Relaxed crystal structures

LiTl (Fd-3m), relaxed in r2SCAN:
{"group": "Fd-3m", "origin": 2, "cell": {"a": 7.04}, "sites": [["Li", "8a", 0.125, 0.125, 0.125], ["Tl", "8b", 0.375, 0.375, 0.375]]}
